Relaxed structures from a DFT study of these cases:
- (dimethylamino)trimethylsilane adsorbed on amorphous HfO2 with 6.7 F per nm²
- the reaction SiMe3(NMe2) → SiMe3* + NMe2* (SiMe3(NMe2) = (dimethylamino)trimethylsilane) on amorphous HfO2 with 6.7 F per nm²
- the reaction F* + SiMe3(NMe2) → NMe2* + SiMe3F (SiMe3(NMe2) = (dimethylamino)trimethylsilane) on amorphous HfO2 with 6.7 F per nm²

They can include metastable forms and reference structures, such as a clean host or a free molecule. Learned potentials proposed many of the starting structures, and made any amorphous part.

A slab (C5F8H21Hf28NO55Si), relaxed in r2SCAN+rVV10 with the first 49 atoms held:
119
Lattice="11.0452 0 0 -0.3012 10.8186 0 0 0 32.5" pbc="T T F"
H 3.936 6.808 6
O 4.146 7.474 6.655
H 0.503 1.544 7.021
H 2.618 3.776 7.006
O 1.034 0.885 7.479
O 1.971 3.436 7.627
H 6.892 8.544 7.691
O 1.544 9.102 7.87
O 9.528 8.735 8.066
Hf 3.057 7.979 8.209
H 4.377 10.627 8.22
O 2.018 6.307 8.3
O 4.565 9.685 8.312
O 6.901 8.256 8.61
Hf -0.088 9.996 8.558
O 10.165 4.413 8.75
Hf 2.333 1.742 8.914
O 4.261 1.958 8.916
Hf 1.026 4.792 8.981
H 6.879 6.044 8.958
O 9.872 0.572 9.287
O 6.962 5.309 9.578
O 7.57 2.533 9.751
Hf 8.725 8.243 9.782
O 1.72 0.124 9.932
Hf 5.617 9.168 10.042
O 1.548 3.061 10.13
Hf 8.717 4.309 10.109
O 3.958 7.954 10.117
Hf 5.618 2.347 10.356
O 9.403 6.454 10.39
O 10.53 9.066 10.431
O 5.564 0.263 10.567
Hf 8.797 1.012 10.78
O 7.66 9.826 10.836
O 0.983 5.385 10.872
O 5.046 4.194 10.951
O 6.887 7.56 10.973
O 9.74 2.813 11.216
Hf 6.206 5.764 11.69
O 1.466 8.172 11.661
Hf 0.732 10.249 11.7
Hf -0.152 6.857 11.828
Hf 0.517 3.438 11.92
O 7.726 4.499 11.956
O 4.279 2.08 12.061
O 6.846 1.814 12.203
Hf 3.387 7.977 12.179
O 5.192 9.052 12.168
O 9.945 0.183 12.257
O 0.978 1.494 12.351
O 4.179 6.145 12.361
O 10.291 5.043 12.603
O 2.759 10.175 12.576
Hf 5.198 0.322 12.655
Hf 4.034 3.959 12.809
O 9.396 8.116 12.813
Hf 7.372 8.729 12.775
O 2.048 4.109 13.186
O 6.848 6.841 13.392
Hf 7.382 3.187 13.606
O 6.69 10.461 13.617
O 5.773 4.406 13.655
O 0.402 9.884 13.724
O 0.4 6.847 13.932
Hf 10.719 1.054 13.978
O -0.045 3.14 14.222
O 2.971 8.085 14.242
O 8.793 1.79 14.327
O 4.388 0.177 14.513
O 3.789 2.755 14.544
Hf 10.301 5.121 14.587
Hf 2.212 10.103 14.73
O 8.317 4.714 14.756
Hf 10.105 8.591 14.753
O 7.879 8.612 14.929
O 1.51 1.172 15.028
O 6.419 1.972 15.054
Hf 1.907 3.294 15.115
Hf 7.487 6.582 15.24
Hf 7.806 0.328 15.32
O 9.508 10.494 15.318
O 3.303 5.181 15.403
Hf 1.898 6.853 15.403
O 9.488 6.791 15.629
O 0.84 5.006 15.846
F 5.489 7.133 15.806
Hf 4.604 1.596 15.916
O 0.937 8.6 15.865
F 6.154 0.09 16.615
H 9.451 2.972 16.582
F 3.015 10.808 16.626
H 10.613 1.635 16.81
F 5.127 3.529 16.837
Hf 4.622 5.521 16.798
F 2.824 2.602 16.868
F 6.768 5.51 16.904
F 3.154 7.068 17.069
C 9.782 2.18 17.258
H 7.961 8.871 17.308
H 7.233 2.838 17.385
N 8.643 1.267 17.516
H -0.072 10.15 17.471
C 7.572 2.104 18.115
H 10.139 2.647 18.184
C 7.812 9.25 18.323
H 6.731 1.484 18.422
H 6.745 9.429 18.457
C 10.662 10.415 18.482
F 4.269 5.352 18.66
Si 8.848 10.763 18.667
H 0.53 0.441 18.806
H 7.939 2.644 18.993
H 8.117 8.457 19.012
H -0.128 9.568 19.126
C 8.838 0.513 20.419
H 7.782 0.657 20.648
H 9.366 1.441 20.652
H 8.921 10.566 21.099

A slab (C5F8H21Hf28NO55Si), relaxed in r2SCAN+rVV10 with the first 49 atoms held:
119
Lattice="11.0452 0 0 -0.3012 10.8186 0 0 0 32.5" pbc="T T F"
H 3.936 6.808 6
O 4.146 7.474 6.655
H 0.503 1.544 7.021
H 2.618 3.776 7.006
O 1.034 0.885 7.479
O 1.971 3.436 7.627
H 6.892 8.544 7.691
O 1.544 9.102 7.87
O 9.528 8.735 8.066
Hf 3.057 7.979 8.209
H 4.377 10.627 8.22
O 2.018 6.307 8.3
O 4.565 9.685 8.312
O 6.901 8.256 8.61
Hf -0.088 9.996 8.558
O 10.165 4.413 8.75
Hf 2.333 1.742 8.914
O 4.261 1.958 8.916
Hf 1.026 4.792 8.981
H 6.879 6.044 8.958
O 9.872 0.572 9.287
O 6.962 5.309 9.578
O 7.57 2.533 9.751
Hf 8.725 8.243 9.782
O 1.72 0.124 9.932
Hf 5.617 9.168 10.042
O 1.548 3.061 10.13
Hf 8.717 4.309 10.109
O 3.958 7.954 10.117
Hf 5.618 2.347 10.356
O 9.403 6.454 10.39
O 10.53 9.066 10.431
O 5.564 0.263 10.567
Hf 8.797 1.012 10.78
O 7.66 9.826 10.836
O 0.983 5.385 10.872
O 5.046 4.194 10.951
O 6.887 7.56 10.973
O 9.74 2.813 11.216
Hf 6.206 5.764 11.69
O 1.466 8.172 11.661
Hf 0.732 10.249 11.7
Hf -0.152 6.857 11.828
Hf 0.517 3.438 11.92
O 7.726 4.499 11.956
O 4.279 2.08 12.061
O 6.846 1.814 12.203
Hf 3.387 7.977 12.179
O 5.192 9.052 12.168
O 9.949 0.185 12.253
O 0.981 1.494 12.349
O 4.18 6.145 12.361
O 10.29 5.043 12.603
O 2.761 10.175 12.576
Hf 5.197 0.323 12.655
Hf 4.034 3.96 12.808
O 9.394 8.117 12.821
Hf 7.374 8.725 12.775
O 2.049 4.109 13.186
O 6.851 6.838 13.389
Hf 7.381 3.188 13.605
O 6.694 10.46 13.611
O 5.772 4.407 13.657
O 0.404 9.88 13.724
O 0.401 6.847 13.933
Hf 10.722 1.054 13.975
O -0.044 3.14 14.221
O 2.968 8.083 14.243
O 8.794 1.799 14.335
O 4.391 0.169 14.515
O 3.789 2.753 14.542
Hf 10.298 5.121 14.586
Hf 2.211 10.101 14.732
O 8.315 4.707 14.762
Hf 10.104 8.59 14.764
O 7.866 8.608 14.946
O 1.513 1.172 15.026
O 6.412 1.962 15.039
Hf 1.908 3.295 15.115
Hf 7.484 6.578 15.238
Hf 7.804 0.327 15.311
O 9.499 10.493 15.283
O 3.298 5.175 15.404
Hf 1.895 6.853 15.406
O 9.484 6.784 15.621
O 0.837 5.004 15.846
F 5.478 7.119 15.793
Hf 4.604 1.595 15.912
O 0.935 8.601 15.874
H 9.987 2.446 16.475
F 6.168 0.096 16.624
F 3.02 10.809 16.629
F 5.147 3.524 16.831
Hf 4.62 5.511 16.796
F 2.829 2.605 16.869
F 6.769 5.529 16.919
H 7.74 3.095 17.118
F 3.155 7.061 17.071
H 10.727 0.98 17.152
C 10.002 1.772 17.337
H 8.44 8.801 17.401
N 8.639 1.217 17.535
H 10.097 9.336 17.758
C 7.769 2.356 17.92
H 6.756 2.011 18.112
H 10.321 2.354 18.208
C 9.093 9.216 18.174
F 4.266 5.337 18.658
H 8.14 2.851 18.827
H 5.996 10.144 18.814
Si 8.4 10.8 18.868
H 9.158 8.473 18.974
C 6.701 10.505 19.563
H 10.866 0.674 19.911
H 6.579 0.576 20.033
C 9.821 0.616 20.22
H 6.784 9.741 20.342
H 9.52 1.6 20.587
H 9.466 10.746 21.068

A slab (C5F8H21Hf28NO55Si), relaxed in r2SCAN+rVV10 with the first 49 atoms held:
119
Lattice="11.0452 0 0 -0.3012 10.8186 0 0 0 32.5" pbc="T T F"
H 3.936 6.808 6
O 4.146 7.474 6.655
H 0.503 1.544 7.021
H 2.618 3.776 7.006
O 1.034 0.885 7.479
O 1.971 3.436 7.627
H 6.892 8.544 7.691
O 1.544 9.102 7.87
O 9.528 8.735 8.066
Hf 3.057 7.979 8.209
H 4.377 10.627 8.22
O 2.018 6.307 8.3
O 4.565 9.685 8.312
O 6.901 8.256 8.61
Hf -0.088 9.996 8.558
O 10.165 4.413 8.75
Hf 2.333 1.742 8.914
O 4.261 1.958 8.916
Hf 1.026 4.792 8.981
H 6.879 6.044 8.958
O 9.872 0.572 9.287
O 6.962 5.309 9.578
O 7.57 2.533 9.751
Hf 8.725 8.243 9.782
O 1.72 0.124 9.932
Hf 5.617 9.168 10.042
O 1.548 3.061 10.13
Hf 8.717 4.309 10.109
O 3.958 7.954 10.117
Hf 5.618 2.347 10.356
O 9.403 6.454 10.39
O 10.53 9.066 10.431
O 5.564 0.263 10.567
Hf 8.797 1.012 10.78
O 7.66 9.826 10.836
O 0.983 5.385 10.872
O 5.046 4.194 10.951
O 6.887 7.56 10.973
O 9.74 2.813 11.216
Hf 6.206 5.764 11.69
O 1.466 8.172 11.661
Hf 0.732 10.249 11.7
Hf -0.152 6.857 11.828
Hf 0.517 3.438 11.92
O 7.726 4.499 11.956
O 4.279 2.08 12.061
O 6.846 1.814 12.203
Hf 3.387 7.977 12.179
O 5.192 9.052 12.168
O 9.937 0.19 12.257
O 0.977 1.493 12.342
O 4.181 6.145 12.365
O 10.288 5.048 12.602
O 2.765 10.177 12.567
Hf 5.185 0.325 12.655
Hf 4.031 3.962 12.811
O 9.386 8.116 12.823
Hf 7.373 8.723 12.769
O 2.044 4.112 13.187
O 6.849 6.845 13.393
Hf 7.38 3.173 13.622
O 6.689 10.45 13.622
O 5.773 4.4 13.659
O 0.408 9.876 13.716
O 0.395 6.852 13.932
Hf 10.711 1.06 13.973
O -0.055 3.144 14.209
O 2.966 8.085 14.24
O 8.783 1.784 14.403
O 4.383 0.17 14.513
O 3.777 2.757 14.536
Hf 10.291 5.123 14.585
Hf 2.208 10.103 14.727
O 8.309 4.716 14.76
Hf 10.11 8.592 14.757
O 1.51 1.172 15.011
O 6.407 1.95 15.036
O 7.856 8.625 14.969
Hf 1.896 3.291 15.114
Hf 7.479 6.584 15.243
O 9.504 10.494 15.241
Hf 7.787 0.256 15.322
O 3.297 5.181 15.398
Hf 1.893 6.852 15.402
O 9.479 6.792 15.624
O 0.834 5.012 15.839
F 5.47 7.125 15.791
Hf 4.596 1.601 15.912
O 0.933 8.602 15.87
F 6.103 0.156 16.623
H 10.156 2.459 16.565
F 2.997 10.813 16.625
F 5.147 3.531 16.811
Hf 4.616 5.513 16.793
F 2.832 2.613 16.867
F 6.764 5.549 16.928
F 3.149 7.064 17.071
H 0.32 1.471 17.417
H 7.4 2.816 17.354
H 9.178 8.794 17.431
H 10.339 10.138 17.424
C 10.522 2.152 17.549
C 9.456 9.739 17.913
N 8.317 10.684 17.853
H 10.895 3.049 18.053
H 6.833 9.197 18.153
C 7.67 2.626 18.396
Si 9.107 1.46 18.545
F 4.251 5.327 18.652
C 7.235 10.073 18.667
H 7.957 3.595 18.815
H 6.416 10.768 18.819
H 6.773 2.305 18.929
H 9.706 9.496 18.952
H 7.621 9.754 19.64
C 9.619 1.241 20.326
H 10.498 0.601 20.431
H 9.88 2.217 20.741
H 8.82 0.829 20.946

A slab (C5F8H21Hf28NO55Si), relaxed in r2SCAN+rVV10 with the first 49 atoms held:
119
Lattice="11.0452 0 0 -0.3012 10.8186 0 0 0 32.5" pbc="T T F"
H 3.936 6.808 6
O 4.146 7.474 6.655
H 0.503 1.544 7.021
H 2.618 3.776 7.006
O 1.034 0.885 7.479
O 1.971 3.436 7.627
H 6.892 8.544 7.691
O 1.544 9.102 7.87
O 9.528 8.735 8.066
Hf 3.057 7.979 8.209
H 4.377 10.627 8.22
O 2.018 6.307 8.3
O 4.565 9.685 8.312
O 6.901 8.256 8.61
Hf -0.088 9.996 8.558
O 10.165 4.413 8.75
Hf 2.333 1.742 8.914
O 4.261 1.958 8.916
Hf 1.026 4.792 8.981
H 6.879 6.044 8.958
O 9.872 0.572 9.287
O 6.962 5.309 9.578
O 7.57 2.533 9.751
Hf 8.725 8.243 9.782
O 1.72 0.124 9.932
Hf 5.617 9.168 10.042
O 1.548 3.061 10.13
Hf 8.717 4.309 10.109
O 3.958 7.954 10.117
Hf 5.618 2.347 10.356
O 9.403 6.454 10.39
O 10.53 9.066 10.431
O 5.564 0.263 10.567
Hf 8.797 1.012 10.78
O 7.66 9.826 10.836
O 0.983 5.385 10.872
O 5.046 4.194 10.951
O 6.887 7.56 10.973
O 9.74 2.813 11.216
Hf 6.206 5.764 11.69
O 1.466 8.172 11.661
Hf 0.732 10.249 11.7
Hf -0.152 6.857 11.828
Hf 0.517 3.438 11.92
O 7.726 4.499 11.956
O 4.279 2.08 12.061
O 6.846 1.814 12.203
Hf 3.387 7.977 12.179
O 5.192 9.052 12.168
O 9.956 0.183 12.256
O 0.978 1.5 12.358
O 4.177 6.143 12.363
Hf 5.171 0.324 12.646
O 10.299 5.04 12.616
O 2.767 10.19 12.576
Hf 4.03 3.956 12.824
O 9.398 8.119 12.82
Hf 7.383 8.71 12.755
O 2.042 4.087 13.205
O 6.857 6.838 13.39
O 6.7 10.459 13.55
Hf 7.391 3.186 13.603
O 5.775 4.398 13.657
O 0.414 9.889 13.728
O 0.402 6.863 13.927
Hf 10.734 1.058 13.991
O 2.989 8.095 14.233
O 8.798 1.773 14.304
O -0.048 3.139 14.275
O 4.427 0.141 14.529
O 3.791 2.732 14.551
Hf 10.308 5.126 14.599
Hf 2.229 10.107 14.74
O 8.316 4.73 14.754
Hf 10.124 8.605 14.766
O 7.86 8.648 14.937
O 1.53 1.168 15.037
O 6.426 1.933 15.008
Hf 7.785 0.264 15.222
Hf 1.909 3.291 15.158
Hf 7.492 6.594 15.243
O 9.512 10.505 15.33
O 3.333 5.154 15.392
Hf 1.921 6.859 15.396
O 9.488 6.813 15.625
O 0.88 5.055 15.816
F 5.48 7.105 15.778
Hf 4.637 1.592 15.917
O 0.957 8.602 15.865
F 3.053 10.81 16.632
F 6.272 0.114 16.654
H 8.987 1.823 16.729
F 5.232 3.506 16.814
Hf 4.644 5.482 16.789
F 2.9 2.602 16.883
F 6.792 5.555 16.93
F 3.174 7.041 17.063
H 0.855 0.486 17.354
H 9.043 4.07 17.46
H 8.646 0.353 17.745
C 8.795 1.438 17.739
H 10.289 5.312 17.684
H 7.896 1.916 18.129
C 9.86 4.4 18.108
N 10.896 3.377 18.219
C 0.598 0.522 18.414
H 1.433 4.753 18.398
F 4.215 5.26 18.628
H -0.056 10.349 18.709
Si 10.346 1.803 18.75
C 1.001 3.912 18.948
H 1.522 0.715 18.962
H 1.777 3.155 19.055
H 9.421 4.675 19.081
H 0.725 4.279 19.948
C 9.877 1.808 20.561
H 9.149 2.59 20.79
H 9.437 0.852 20.856
H 10.753 1.973 21.194

A slab (C5F8H21Hf28NO55Si), relaxed in r2SCAN+rVV10 with the first 49 atoms held:
119
Lattice="11.0452 0 0 -0.3012 10.8186 0 0 0 32.5" pbc="T T F"
H 3.936 6.808 6
O 4.146 7.474 6.655
H 0.503 1.544 7.021
H 2.618 3.776 7.006
O 1.034 0.885 7.479
O 1.971 3.436 7.627
H 6.892 8.544 7.691
O 1.544 9.102 7.87
O 9.528 8.735 8.066
Hf 3.057 7.979 8.209
H 4.377 10.627 8.22
O 2.018 6.307 8.3
O 4.565 9.685 8.312
O 6.901 8.256 8.61
Hf -0.088 9.996 8.558
O 10.165 4.413 8.75
Hf 2.333 1.742 8.914
O 4.261 1.958 8.916
Hf 1.026 4.792 8.981
H 6.879 6.044 8.958
O 9.872 0.572 9.287
O 6.962 5.309 9.578
O 7.57 2.533 9.751
Hf 8.725 8.243 9.782
O 1.72 0.124 9.932
Hf 5.617 9.168 10.042
O 1.548 3.061 10.13
Hf 8.717 4.309 10.109
O 3.958 7.954 10.117
Hf 5.618 2.347 10.356
O 9.403 6.454 10.39
O 10.53 9.066 10.431
O 5.564 0.263 10.567
Hf 8.797 1.012 10.78
O 7.66 9.826 10.836
O 0.983 5.385 10.872
O 5.046 4.194 10.951
O 6.887 7.56 10.973
O 9.74 2.813 11.216
Hf 6.206 5.764 11.69
O 1.466 8.172 11.661
Hf 0.732 10.249 11.7
Hf -0.152 6.857 11.828
Hf 0.517 3.438 11.92
O 7.726 4.499 11.956
O 4.279 2.08 12.061
O 6.846 1.814 12.203
Hf 3.387 7.977 12.179
O 5.192 9.052 12.168
O 9.949 0.185 12.253
O 0.981 1.494 12.349
O 4.18 6.145 12.361
O 10.289 5.044 12.602
O 2.76 10.175 12.577
Hf 5.199 0.324 12.656
Hf 4.034 3.959 12.808
O 9.394 8.117 12.819
Hf 7.373 8.725 12.776
O 2.049 4.11 13.185
O 6.85 6.838 13.39
Hf 7.381 3.188 13.605
O 6.695 10.46 13.612
O 5.772 4.407 13.657
O 0.404 9.88 13.724
O 0.4 6.847 13.932
Hf 10.722 1.054 13.974
O -0.043 3.14 14.22
O 2.967 8.083 14.243
O 8.795 1.8 14.336
O 4.392 0.169 14.516
O 3.789 2.753 14.543
Hf 10.298 5.121 14.586
Hf 2.212 10.102 14.73
O 8.315 4.707 14.763
Hf 10.104 8.589 14.763
O 7.865 8.607 14.944
O 1.513 1.172 15.024
O 6.412 1.962 15.039
Hf 1.908 3.295 15.114
Hf 7.483 6.579 15.239
Hf 7.804 0.328 15.312
O 9.499 10.492 15.283
O 3.297 5.174 15.403
Hf 1.893 6.853 15.406
O 9.484 6.784 15.62
O 0.836 5.005 15.846
F 5.477 7.12 15.793
Hf 4.604 1.595 15.913
O 0.932 8.599 15.874
H 10.003 2.44 16.466
F 6.17 0.099 16.629
F 3.018 10.811 16.629
F 5.147 3.524 16.829
Hf 4.619 5.511 16.796
F 2.829 2.607 16.869
F 6.767 5.528 16.919
H 10.733 0.972 17.147
H 7.762 3.107 17.109
F 3.154 7.06 17.071
C 10.014 1.769 17.329
H 8.361 8.816 17.387
N 8.647 1.224 17.53
H 10.037 9.286 17.747
C 7.786 2.37 17.913
H 6.77 2.034 18.105
H 10.338 2.35 18.199
C 9.029 9.202 18.161
F 4.264 5.336 18.657
H 8.16 2.864 18.818
H 5.97 10.265 18.861
Si 8.402 10.808 18.866
H 9.066 8.454 18.959
C 6.71 10.571 19.6
H 10.915 0.601 19.855
H 6.647 0.649 20.106
C 9.876 0.587 20.189
H 6.776 9.782 20.355
H 9.624 1.585 20.555
H 9.513 10.725 21.043

A slab (C5F8H21Hf28NO55Si), relaxed in r2SCAN+rVV10 with the first 49 atoms held:
119
Lattice="11.0452 0 0 -0.3012 10.8186 0 0 0 32.5" pbc="T T F"
H 3.936 6.808 6
O 4.146 7.474 6.655
H 0.503 1.544 7.021
H 2.618 3.776 7.006
O 1.034 0.885 7.479
O 1.971 3.436 7.627
H 6.892 8.544 7.691
O 1.544 9.102 7.87
O 9.528 8.735 8.066
Hf 3.057 7.979 8.209
H 4.377 10.627 8.22
O 2.018 6.307 8.3
O 4.565 9.685 8.312
O 6.901 8.256 8.61
Hf -0.088 9.996 8.558
O 10.165 4.413 8.75
Hf 2.333 1.742 8.914
O 4.261 1.958 8.916
Hf 1.026 4.792 8.981
H 6.879 6.044 8.958
O 9.872 0.572 9.287
O 6.962 5.309 9.578
O 7.57 2.533 9.751
Hf 8.725 8.243 9.782
O 1.72 0.124 9.932
Hf 5.617 9.168 10.042
O 1.548 3.061 10.13
Hf 8.717 4.309 10.109
O 3.958 7.954 10.117
Hf 5.618 2.347 10.356
O 9.403 6.454 10.39
O 10.53 9.066 10.431
O 5.564 0.263 10.567
Hf 8.797 1.012 10.78
O 7.66 9.826 10.836
O 0.983 5.385 10.872
O 5.046 4.194 10.951
O 6.887 7.56 10.973
O 9.74 2.813 11.216
Hf 6.206 5.764 11.69
O 1.466 8.172 11.661
Hf 0.732 10.249 11.7
Hf -0.152 6.857 11.828
Hf 0.517 3.438 11.92
O 7.726 4.499 11.956
O 4.279 2.08 12.061
O 6.846 1.814 12.203
Hf 3.387 7.977 12.179
O 5.192 9.052 12.168
O 9.954 0.178 12.259
O 0.98 1.496 12.348
O 4.187 6.15 12.37
O 10.298 5.044 12.613
O 2.78 10.2 12.576
Hf 5.142 0.316 12.656
Hf 7.393 8.712 12.732
Hf 4.049 3.946 12.839
O 9.412 8.12 12.811
O 2.063 4.085 13.184
O 6.878 6.84 13.379
O 6.705 10.465 13.5
Hf 7.392 3.178 13.609
O 5.791 4.407 13.67
O 0.421 9.9 13.727
O 0.408 6.855 13.927
Hf 10.739 1.07 13.987
O -0.036 3.148 14.243
O 2.969 8.111 14.233
O 8.809 1.783 14.292
O 4.427 0.181 14.558
O 3.827 2.751 14.595
Hf 10.313 5.122 14.597
Hf 2.237 10.133 14.741
O 8.323 4.731 14.767
Hf 10.136 8.62 14.762
O 7.885 8.673 14.907
O 1.527 1.192 15.025
O 6.462 1.925 15.094
Hf 1.94 3.288 15.124
Hf 7.815 0.218 15.164
Hf 7.515 6.611 15.226
O 3.316 5.226 15.354
Hf 1.895 6.872 15.392
O 9.536 10.52 15.352
O 9.5 6.824 15.619
F 5.493 7.169 15.718
O 0.861 5.024 15.846
O 0.94 8.616 15.87
Hf 4.691 1.594 16.025
F 6.022 10.66 16.48
F 3.281 0.004 16.623
F 5.221 3.627 16.745
Hf 4.634 5.579 16.731
F 2.853 2.67 16.885
F 6.792 5.651 16.93
H 8.001 2.084 16.957
F 3.18 7.121 17.038
H 8.379 0.484 17.746
C 8.199 1.554 17.896
H 9.13 1.965 18.296
N 5.195 1.322 18.533
H 5.543 10.102 18.541
H 3.795 10.322 18.493
F 4.244 5.366 18.593
H 6.794 4.31 18.687
C 4.72 10.703 18.916
H 3.169 1.647 19.037
H 4.149 3.12 19.023
Si 6.827 1.867 19.139
C 4.144 2.067 19.285
C 6.847 3.672 19.565
H 4.673 10.61 20.004
H 7.801 3.874 20.061
H 6.049 3.966 20.248
H 4.295 1.964 20.368
H 7.106 10.666 20.518
C 7.256 0.913 20.691
H 8.189 1.322 21.088
H 6.499 1.024 21.47

A slab (C5F8H21Hf28NO55Si), relaxed in r2SCAN+rVV10 with the first 49 atoms held:
119
Lattice="11.0452 0 0 -0.3012 10.8186 0 0 0 32.5" pbc="T T F"
H 3.936 6.808 6
O 4.146 7.474 6.655
H 0.503 1.544 7.021
H 2.618 3.776 7.005
O 1.034 0.885 7.479
O 1.971 3.436 7.627
H 6.892 8.544 7.691
O 1.544 9.102 7.87
O 9.528 8.735 8.066
Hf 3.057 7.979 8.209
H 4.377 10.627 8.22
O 2.018 6.307 8.3
O 4.565 9.685 8.312
O 6.901 8.256 8.61
Hf -0.088 9.996 8.558
O 10.165 4.413 8.75
Hf 2.333 1.742 8.914
O 4.261 1.958 8.916
Hf 1.026 4.792 8.981
H 6.879 6.044 8.958
O 9.872 0.572 9.287
O 6.962 5.309 9.578
O 7.57 2.533 9.751
Hf 8.725 8.243 9.782
O 1.72 0.124 9.932
Hf 5.617 9.168 10.042
O 1.548 3.061 10.13
Hf 8.717 4.309 10.109
O 3.958 7.954 10.117
Hf 5.618 2.347 10.356
O 9.403 6.454 10.39
O 10.53 9.066 10.431
O 5.564 0.263 10.567
Hf 8.797 1.012 10.78
O 7.66 9.826 10.836
O 0.983 5.385 10.872
O 5.046 4.194 10.951
O 6.887 7.56 10.973
O 9.74 2.813 11.216
Hf 6.206 5.764 11.69
O 1.466 8.172 11.661
Hf 0.732 10.249 11.7
Hf -0.152 6.857 11.828
Hf 0.517 3.438 11.92
O 7.726 4.499 11.956
O 4.279 2.08 12.061
O 6.846 1.814 12.203
Hf 3.387 7.977 12.179
O 5.192 9.052 12.168
O 9.944 0.185 12.271
O 0.98 1.493 12.354
O 4.187 6.153 12.367
O 10.295 5.045 12.611
O 2.779 10.206 12.593
Hf 5.144 0.323 12.666
Hf 7.391 8.706 12.733
Hf 4.05 3.949 12.837
O 9.411 8.124 12.82
O 2.063 4.098 13.167
O 6.887 6.834 13.376
O 6.692 10.452 13.498
Hf 7.388 3.178 13.607
O 5.79 4.418 13.669
O 0.414 9.894 13.73
O 0.407 6.852 13.929
Hf 10.74 1.068 13.997
O -0.032 3.148 14.229
O 2.97 8.098 14.236
O 8.819 1.807 14.336
O 4.461 0.107 14.601
O 3.815 2.72 14.56
Hf 10.308 5.124 14.595
O 8.319 4.731 14.771
Hf 10.124 8.619 14.768
Hf 2.228 10.107 14.752
O 7.861 8.667 14.92
O 1.529 1.18 15.042
O 6.415 1.912 14.983
Hf 7.801 0.238 15.149
Hf 1.938 3.29 15.1
Hf 7.504 6.596 15.232
O 3.315 5.19 15.339
Hf 1.901 6.855 15.393
O 9.525 10.518 15.358
O 9.493 6.822 15.62
F 5.456 7.08 15.671
O 0.858 5.022 15.841
O 0.946 8.605 15.871
Hf 4.679 1.572 16.01
F 2.972 10.758 16.641
F 5.269 3.558 16.737
Hf 4.635 5.493 16.732
H 5.227 9.177 16.725
N 6.492 0.216 16.905
F 2.843 2.745 16.866
F 6.781 5.646 16.955
F 3.195 7.069 17.04
H 7.558 1.958 17.481
C 5.821 9.727 17.453
H 6.707 9.124 17.71
C 7.308 0.967 17.878
H 8.244 0.44 18.126
H 1.479 0.762 18.19
F 4.456 1.484 18.335
H 5.226 9.836 18.364
F 4.213 5.27 18.584
H 6.773 1.125 18.821
H 1.333 2.402 18.841
C 1.643 1.384 19.071
Si 3.406 1.306 19.62
H 3.241 9.658 19.607
H 1.015 1.004 19.884
H 3.779 3.65 20.238
C 3.494 10.45 20.316
H 4.544 10.344 20.595
C 3.885 2.69 20.746
H 4.921 2.597 21.08
H 2.897 10.287 21.217
H 3.247 2.7 21.634

A slab (C2F7H12Hf28NO55), relaxed in r2SCAN+rVV10 with the first 49 atoms held:
105
Lattice="11.0452 0 0 -0.3012 10.8186 0 0 0 32.5" pbc="T T F"
H 3.936 6.808 6
O 4.147 7.473 6.655
H 0.503 1.544 7.021
H 2.618 3.776 7.005
O 1.034 0.885 7.479
O 1.971 3.436 7.627
H 6.892 8.544 7.691
O 1.544 9.102 7.869
O 9.528 8.735 8.066
Hf 3.057 7.979 8.209
H 4.377 10.627 8.22
O 2.018 6.307 8.3
O 4.565 9.685 8.312
O 6.901 8.257 8.61
Hf -0.088 9.996 8.559
O 10.165 4.413 8.75
Hf 2.333 1.742 8.914
O 4.261 1.958 8.916
Hf 1.026 4.792 8.981
H 6.879 6.044 8.958
O 9.872 0.572 9.287
O 6.962 5.309 9.578
O 7.571 2.533 9.751
Hf 8.725 8.243 9.782
O 1.72 0.124 9.932
Hf 5.617 9.168 10.042
O 1.548 3.061 10.13
Hf 8.717 4.309 10.109
O 3.958 7.954 10.117
Hf 5.618 2.347 10.356
O 9.403 6.454 10.389
O 10.53 9.066 10.431
O 5.564 0.263 10.567
Hf 8.797 1.012 10.78
O 7.66 9.826 10.836
O 0.983 5.385 10.872
O 5.046 4.194 10.951
O 6.887 7.56 10.973
O 9.74 2.813 11.216
Hf 6.206 5.764 11.69
O 1.466 8.172 11.661
Hf 0.733 10.249 11.7
Hf -0.152 6.857 11.828
Hf 0.517 3.438 11.92
O 7.726 4.499 11.956
O 4.279 2.079 12.061
O 6.846 1.814 12.203
Hf 3.387 7.977 12.179
O 5.192 9.052 12.168
O 9.943 0.187 12.271
O 0.975 1.497 12.356
O 4.179 6.143 12.357
O 10.299 5.04 12.611
O 2.766 10.194 12.583
Hf 5.159 0.322 12.651
Hf 7.389 8.705 12.744
Hf 4.037 3.961 12.814
O 9.403 8.116 12.822
O 2.05 4.098 13.191
O 6.849 6.84 13.393
O 6.704 10.459 13.512
Hf 7.389 3.177 13.608
O 5.776 4.395 13.656
O 0.41 9.893 13.732
O 0.399 6.852 13.934
Hf 10.736 1.062 14.003
O 2.978 8.087 14.229
O 8.799 1.778 14.346
O -0.041 3.143 14.256
O 3.796 2.729 14.543
O 4.444 0.104 14.553
Hf 10.298 5.131 14.597
O 8.313 4.736 14.744
Hf 10.127 8.61 14.776
Hf 2.221 10.101 14.759
O 7.859 8.671 14.921
O 1.537 1.174 15.034
O 6.401 1.899 14.974
Hf 1.919 3.308 15.134
Hf 7.789 0.223 15.184
Hf 7.482 6.6 15.246
O 3.308 5.168 15.39
Hf 1.925 6.838 15.393
O 9.517 10.513 15.363
O 9.478 6.82 15.626
F 5.52 7.148 15.844
Hf 4.629 1.6 15.907
O 0.842 5.022 15.853
O 0.96 8.606 15.862
F 3.356 0.019 16.651
F 6.454 0.167 16.737
F 5.229 3.469 16.821
Hf 4.655 5.464 16.813
F 2.865 2.637 16.874
F 6.799 5.49 16.888
F 3.17 7.057 17.034
N 4.245 5.348 18.779
H 6.079 4.305 18.999
H 2.376 6.285 19.001
C 5.187 4.565 19.571
C 3.104 5.729 19.586
H 4.731 3.629 19.92
H 2.61 4.841 20.002
H 3.415 6.358 20.429
H 5.513 5.131 20.453
